Relaxed surfaces of La2Ir2Si (C2/c)

Miller indices refer to the conventional cell with roughly a = 9.7 Å, b = 5.7 Å, c = 7.6 Å, beta = 103.7°. A slab's termination, or an adsorbate's site, needn't be the most stable one. Unless it was free, the lattice is the bulk crystal's, which may come from another functional.

A (11-1) slab (12 Ir, 12 La and 6 Si atoms), relaxed in LDA:
30
Lattice="5.6402 0 0 1.243 8.4434 0 0 0 27.4462" pbc="T T F"
La 2.599 5.37 7.858
Si 1.383 0.076 8.06
La 4.211 1.348 8.37
Ir 1.547 2.386 8.511
Ir 1.201 7.145 9.427
Ir 4.165 7.179 9.355
La 5.54 4.416 9.978
Ir 2.898 3.548 10.439
Si 2.772 5.944 10.928
La 1.452 0.931 10.998
La 5.494 7.468 12.077
Si 4.146 2.442 12.225
Ir 4.149 4.847 12.675
La 1.365 3.852 13.143
Ir 5.648 1.191 13.676
Ir 2.747 1.161 13.77
La 2.633 6.944 14.304
Ir 5.488 5.948 14.771
Si 5.492 8.354 15.221
La 4.144 3.328 15.369
La 1.303 1.422 16.448
Si 1.226 4.852 16.518
Ir 1.1 7.248 17.007
La 4.098 6.379 17.469
Ir 2.796 3.65 18.019
Ir 5.473 3.617 18.091
Ir 2.451 8.41 18.935
La 4.184 1.004 19.077
Si 1.371 2.276 19.386
La 1.399 5.425 19.589

A (100) slab (12 Ir, 12 La and 6 Si atoms), relaxed in LDA:
30
Lattice="5.7053 0 0 0 7.6208 0 0 0 27.9374" pbc="T T F"
La 1.21 0.849 7.545
La 4.495 4.659 7.545
Ir 3.838 1.608 8.232
Ir 1.867 5.418 8.232
Si 2.377 3.307 9.264
Si 3.328 7.118 9.264
Ir 2.052 1.222 10.46
La 5.064 2.346 10.512
Ir 3.653 5.033 10.46
La 0.641 6.156 10.512
La 2.098 3.488 12.554
La 3.607 7.298 12.554
Ir 0.75 0.677 12.764
Ir 4.955 4.488 12.764
Si 5.124 2.359 13.969
Si 0.581 6.17 13.969
Ir 4.955 0.231 15.173
Ir 0.75 4.041 15.173
La 2.098 1.23 15.383
La 3.607 5.041 15.383
La 5.064 2.373 17.425
La 0.641 6.183 17.425
Ir 2.052 3.496 17.478
Ir 3.653 7.307 17.478
Si 2.377 1.411 18.674
Si 3.328 5.222 18.674
Ir 3.838 3.111 19.705
Ir 1.867 6.921 19.705
La 4.495 0.059 20.393
La 1.21 3.87 20.393

A (110) slab (12 Ir, 12 La and 6 Si atoms), relaxed in LDA:
30
Lattice="5.6402 0 0 -1.5117 7.4694 0 0 0 30.179" pbc="T T F"
La 1.581 0.892 8.056
La -0.264 4.574 9.001
Ir 2.659 3.279 9.093
Si 4.176 1.552 9.763
Ir 4.158 7.152 10.119
Ir 1.313 7.058 10.224
Si 2.737 5.175 10.614
La 1.349 2.199 11.286
Ir 4.202 3.325 11.496
La -0.171 5.804 12.53
La 4.175 0.473 12.724
Ir -0.129 2.965 13.837
La 2.646 4.079 14.012
Si 1.246 1.049 14.582
Ir 1.243 6.636 15.058
Ir 3.998 6.55 15.121
Si -0.134 4.668 15.597
La 4.106 1.638 16.167
Ir 1.241 2.752 16.342
La 2.577 5.245 17.455
La -0.228 7.383 17.649
Ir 2.551 2.393 18.683
La -0.237 3.519 18.893
Si 4.015 0.542 19.565
Ir 3.928 6.129 19.955
Ir 1.082 6.035 20.06
Si 2.577 4.165 20.416
Ir 4.093 2.439 21.086
La 1.377 1.144 21.178
La -0.469 4.825 22.123

A (31-1) slab (16 Ir, 16 La and 8 Si atoms), relaxed in LDA:
40
Lattice="8.5344 0 0 3.899 8.6847 0 0 0 26.6971" pbc="T T F"
Ir 4.29 0.096 8.191
La 6.859 0.649 8.689
La 3.945 2.817 8.761
La 8.516 5.888 8.827
Ir 5.562 5.269 8.896
Si 3.294 6.043 9.025
La 5.654 8.088 9.533
Si 9.209 2.683 9.721
Ir 6.887 3.267 9.9
Ir 2.141 4.448 10.403
Ir 8.387 8.658 10.742
Ir 8.27 1.125 11.322
Si 5.933 1.77 11.563
La 4.989 5.071 11.552
La 10.602 7.23 11.698
La 2.621 1.871 12.088
La 8.287 4.108 12.388
Si 7.339 7.425 12.462
Ir 4.939 7.904 12.607
Ir 2.511 4.594 13.223
Ir 4.938 0.533 13.474
Ir 6.409 5.908 14.091
Si 4.009 6.387 14.235
La 7.696 1.02 14.309
La 4.828 3.256 14.609
La 9.281 6.582 14.999
La 2.46 0.056 15.145
Si 1.516 3.358 15.135
Ir 7.713 4.003 15.375
Ir 2.961 5.155 15.955
Ir 5.308 0.68 16.294
Ir 9.096 1.861 16.797
Si 6.774 2.444 16.976
La 5.694 5.724 17.164
Si 8.054 7.769 17.672
Ir 5.786 8.543 17.801
La 3.504 2.31 17.936
La 11.366 7.924 17.87
La 9.125 4.479 18.008
Ir 3.159 5.031 18.506
